Relaxed structures: In0.8125Ga0.1875As/In0.5Al0.5As on In0.625Al0.375As(001)

Each layer is strained to the substrate's lattice, and an alloy is one quasirandom cell.

A superlattice of the two layers (Al12As48Ga5In31), relaxed in r2SCAN:
96
Lattice="8.3835 0 0 0 8.3835 0 0 0 35.6813" pbc="T T T"
Ga 4.232 4.235 0.799
In 8.344 4.233 0.764
In 4.229 8.342 0.77
In 8.333 8.334 0.811
As 2.187 4.222 2.168
As 6.199 4.289 2.304
As 2.11 8.366 2.287
As 6.257 8.274 2.424
In 2.139 2.14 3.766
In 6.253 2.127 3.814
Ga 6.244 6.243 3.828
In 2.127 6.253 3.814
As 8.285 6.271 5.223
As 0.017 2.1 5.292
As 4.279 6.192 5.34
As 4.183 2.195 5.409
Ga 4.212 4.208 6.825
In 8.376 4.204 6.825
In 4.205 8.37 6.832
In 8.369 8.362 6.826
As 2.202 4.205 8.265
As 6.192 4.19 8.287
As 6.279 0.003 8.407
As 2.104 8.378 8.385
In 2.141 2.139 9.908
In 6.252 2.137 9.912
In 6.25 6.249 9.907
In 2.139 6.252 9.901
As 8.379 2.114 11.428
As 0.004 6.267 11.405
As 4.192 6.2 11.528
As 4.208 2.193 11.551
Ga 4.209 4.211 12.979
In 8.37 4.204 12.998
In 4.206 8.375 13.007
In 8.363 8.369 12.966
As 2.21 4.182 14.407
As 2.082 0.017 14.518
As 6.177 4.281 14.477
As 6.294 8.284 14.587
In 2.138 2.135 16.046
In 6.252 2.124 15.996
Ga 6.244 6.249 15.988
In 2.129 6.256 15.996
As 8.279 6.169 17.399
As 8.363 2.204 17.534
As 4.288 6.289 17.516
As 4.221 2.09 17.65
Al 4.228 4.225 18.91
Al 8.341 4.227 18.906
Al 4.23 8.346 18.925
In 8.339 8.34 18.909
As 2.094 4.223 20.181
As 6.283 4.289 20.31
As 2.2 8.362 20.297
As 6.174 8.288 20.426
In 2.134 2.137 21.791
In 6.253 2.133 21.839
In 2.132 6.253 21.841
Al 6.254 6.253 21.814
As 8.27 6.284 23.216
As 0.014 2.094 23.325
As 4.311 6.173 23.332
As 4.181 2.202 23.441
Al 4.223 4.222 24.837
In 8.345 4.224 24.837
In 4.225 8.347 24.836
In 8.343 8.345 24.836
As 2.201 4.307 26.24
As 6.174 4.192 26.354
As 2.093 8.276 26.353
As 6.284 0.002 26.467
In 2.131 2.132 27.742
Al 2.128 6.256 27.735
Al 6.256 6.258 27.744
Al 6.255 2.128 27.751
As 0.001 6.176 29.032
As 8.276 2.201 29.143
As 4.19 6.285 29.144
As 4.304 2.096 29.254
Al 4.219 4.221 30.545
Al 8.352 4.223 30.533
In 8.347 8.348 30.548
Al 4.22 8.352 30.55
As 2.092 4.183 31.822
As 2.204 0.014 31.938
As 6.287 4.309 31.927
As 6.169 8.271 32.045
In 6.257 2.134 33.432
In 2.13 6.252 33.434
In 2.135 2.137 33.478
Al 6.255 6.251 33.455
As 8.286 6.297 34.835
As 4.29 6.173 34.949
As 8.365 2.081 34.967
As 4.222 2.21 35.077
